Relaxed crystal structures

Na2Pt3Ge (R-3m), relaxed in r2SCAN:
{"group": "R-3m", "cell": {"a": 5.475, "c": 11.961}, "sites": [["Na", "6c", 0, 0, 0.3792], ["Pt", "9d", 0.5, 0, 0.5], ["Ge", "3a", 0, 0, 0]]}

NaAl2Ge2 (P63/mmc), relaxed in r2SCAN:
{"group": "P6_3/mmc", "cell": {"a": 4.131, "c": 14.613}, "sites": [["Na", "2b", 0, 0, 0.25], ["Al", "4f", "1/3", "2/3", 0.0619], ["Ge", "4f", "1/3", "2/3", 0.6186]]}

Na2Au3Ge (R-3m), relaxed in r2SCAN:
{"group": "R-3m", "cell": {"a": 5.672, "c": 12.68}, "sites": [["Na", "6c", 0, 0, 0.3752], ["Au", "9d", 0.5, 0, 0.5], ["Ge", "3a", 0, 0, 0]]}

Na3Pd4Ge4 (I-43m), relaxed in r2SCAN:
{"group": "I-43m", "cell": {"a": 7.637}, "sites": [["Na", "6b", 0, 0.5, 0.5], ["Pd", "8c", 0.1363, 0.1363, 0.1363], ["Ge", "8c", 0.3153, 0.3153, 0.3153]]}

Na6CdGe2 (C2/m), relaxed in r2SCAN:
{"group": "C2/m", "cell": {"a": 10.021, "b": 5.183, "c": 9.121, "beta": 99.73}, "sites": [["Na", "4i", 0.1774, 0, 0.5816], ["Na", "4i", 0.2901, 0, 0.9204], ["Na", "4i", 0.4768, 0, 0.2721], ["Cd", "2a", 0, 0, 0], ["Ge", "4i", 0.1607, 0, 0.2523]]}

NaAuGe3 (I4mm), relaxed in r2SCAN:
{"group": "I4mm", "cell": {"a": 4.353, "c": 10.963}, "sites": [["Na", "2a", 0, 0, 0], ["Au", "2a", 0, 0, 0.3933], ["Ge", "2a", 0, 0, 0.6213], ["Ge", "4b", 0, 0.5, 0.2577]]}

NaPtGe2As (I4mm), relaxed in r2SCAN:
{"group": "I4mm", "cell": {"a": 4.411, "c": 10.284}, "sites": [["Na", "2a", 0, 0, 0], ["Pt", "2a", 0, 0, 0.3613], ["As", "2a", 0, 0, 0.6002], ["Ge", "4b", 0, 0.5, 0.2497]]}

NaIrGe2As (I4mm), relaxed in r2SCAN:
{"group": "I4mm", "cell": {"a": 4.381, "c": 10.155}, "sites": [["Na", "2a", 0, 0, 0], ["Ir", "2a", 0, 0, 0.3558], ["As", "2a", 0, 0, 0.5907], ["Ge", "4b", 0, 0.5, 0.2477]]}
